Relaxed crystal structures

CsGeIO6 (P312), relaxed in r2SCAN:
{"group": "P312", "cell": {"a": 5.041, "c": 6.883}, "sites": [["Cs", "1a", 0, 0, 0], ["Ge", "1d", "1/3", "2/3", 0.5], ["I", "1f", "2/3", "1/3", 0.5], ["O", "6l", 0.3844, 0.002, 0.6556]]}

CaTiGeO5 (Cc), relaxed in HSE06:
{"group": "Cc", "cell": {"a": 6.704, "b": 8.868, "c": 7.183, "beta": 114.2}, "sites": [["Ca", "4a", 0, 0.1751, 0.255], ["Ti", "4a", 0.5014, 0.0037, 0.516], ["Ge", "4a", 0.0008, 0.1815, 0.7532], ["O", "4a", 0.5028, 0.0662, 0.7517], ["O", "4a", 0.193, 0.0563, 0.9181], ["O", "4a", 0.8091, 0.0571, 0.585], ["O", "4a", 0.3984, 0.2099, 0.3979], ["O", "4a", 0.6029, 0.2079, 0.1097]]}

CaTiGeO5 (P21/c), no spin, relaxed in r2SCAN:
{"group": "P2_1/c", "cell": {"a": 6.672, "b": 8.88, "c": 7.154, "beta": 113.81}, "sites": [["Ca", "4e", 0.2502, 0.4239, 0.2458], ["Ti", "4e", 0.7495, 0.2528, 0.5101], ["Ge", "4e", 0.2491, 0.4318, 0.7485], ["O", "4e", 0.7506, 0.3175, 0.7501], ["O", "4e", 0.4394, 0.3078, 0.9196], ["O", "4e", 0.0587, 0.1925, 0.0782], ["O", "4e", 0.6442, 0.4591, 0.3939], ["O", "4e", 0.8555, 0.0419, 0.608]]}

NaGeNbO5 (Cc), relaxed in r2SCAN:
{"group": "Cc", "cell": {"a": 6.833, "b": 8.922, "c": 7.49, "beta": 115.18}, "sites": [["Na", "4a", 0, 0.1714, 0.255], ["Nb", "4a", 0.5011, 0.007, 0.5097], ["Ge", "4a", 0.0017, 0.1844, 0.7404], ["O", "4a", 0.5027, 0.0691, 0.7429], ["O", "4a", 0.1975, 0.0627, 0.9015], ["O", "4a", 0.8057, 0.063, 0.5778], ["O", "4a", 0.4005, 0.2047, 0.3752], ["O", "4a", 0.6021, 0.2036, 0.1061]]}

SrTiGeO5 (Cc), relaxed in r2SCAN:
{"group": "Cc", "cell": {"a": 6.801, "b": 9.081, "c": 7.223, "beta": 113.46}, "sites": [["Sr", "4a", 0, 0.1708, 0.253], ["Ti", "4a", 0.5008, 0.0022, 0.5104], ["Ge", "4a", 0.0005, 0.1864, 0.7518], ["O", "4a", 0.5016, 0.0588, 0.7505], ["O", "4a", 0.1954, 0.0668, 0.9169], ["O", "4a", 0.8063, 0.0671, 0.5848], ["O", "4a", 0.4023, 0.2057, 0.3982], ["O", "4a", 0.5985, 0.2047, 0.1059]]}

CdTiGeO5 (Cc), relaxed in r2SCAN:
{"group": "Cc", "cell": {"a": 6.594, "b": 8.826, "c": 7.217, "beta": 114.04}, "sites": [["Cd", "4a", 0, 0.1719, 0.255], ["Ti", "4a", 0.5012, 0.0065, 0.5067], ["Ge", "4a", -0.0001, 0.1822, 0.7414], ["O", "4a", 0.5017, 0.073, 0.7409], ["O", "4a", 0.1878, 0.0563, 0.9123], ["O", "4a", 0.8111, 0.0587, 0.5658], ["O", "4a", 0.3861, 0.206, 0.3749], ["O", "4a", 0.6133, 0.2053, 0.1065]]}

PbTiGeO5 (P1), relaxed in r2SCAN:
{"group": "P1", "cell": {"a": 5.592, "b": 5.783, "c": 7.27, "alpha": 108.13, "beta": 100.75, "gamma": 106.12}, "sites": [["Pb", "1a", 0, 0, 0], ["Pb", "1a", 0.3397, 0.634, 0.5609], ["Ti", "1a", 0.6693, 0.3196, 0.773], ["Ti", "1a", 0.6705, 0.3127, 0.272], ["Ge", "1a", 0.3601, 0.6418, 0.0609], ["Ge", "1a", 0.9802, 0.9914, 0.502], ["O", "1a", 0.0493, 0.5232, 0.886], ["O", "1a", 0.2903, 0.109, 0.6784], ["O", "1a", 0.3828, 0.4555, 0.2119], ["O", "1a", 0.4131, 0.9642, 0.2121], ["O", "1a", 0.589, 0.6303, 0.9241], ["O", "1a", 0.6488, 0.4129, 0.5532], ["O", "1a", 0.6903, 0.2187, 0.0127], ["O", "1a", 0.7507, 0.0034, 0.6386], ["O", "1a", 0.9269, 0.6683, 0.3532], ["O", "1a", 0.9584, 0.1766, 0.3503]]}

KGeTaO5 (C2/c), relaxed in r2SCAN:
{"group": "C2/c", "cell": {"a": 7.045, "b": 9.208, "c": 7.497, "beta": 115.48}, "sites": [["K", "4e", 0, 0.3296, 0.25], ["Ge", "4e", 0, 0.6879, 0.25], ["Ta", "4a", 0, 0, 0], ["O", "4e", 0, 0.055, 0.25], ["O", "8f", 0.0866, 0.2017, 0.608], ["O", "8f", 0.2035, 0.4286, 0.9021]]}

LiGeTaO5 (Cc), relaxed in r2SCAN:
{"group": "Cc", "cell": {"a": 7.618, "b": 8.066, "c": 7.531, "beta": 119.87}, "sites": [["Li", "4a", 0, 0.1918, 0.3], ["Ta", "4a", 0.4999, 0.0088, 0.5118], ["Ge", "4a", 0.0006, 0.1372, 0.7473], ["O", "4a", 0.4988, 0.0689, 0.7558], ["O", "4a", 0.1989, -0.0061, 0.8535], ["O", "4a", 0.8015, -0.0051, 0.6584], ["O", "4a", 0.5057, 0.2373, 0.4387], ["O", "4a", 0.4984, 0.2392, 0.0565]]}
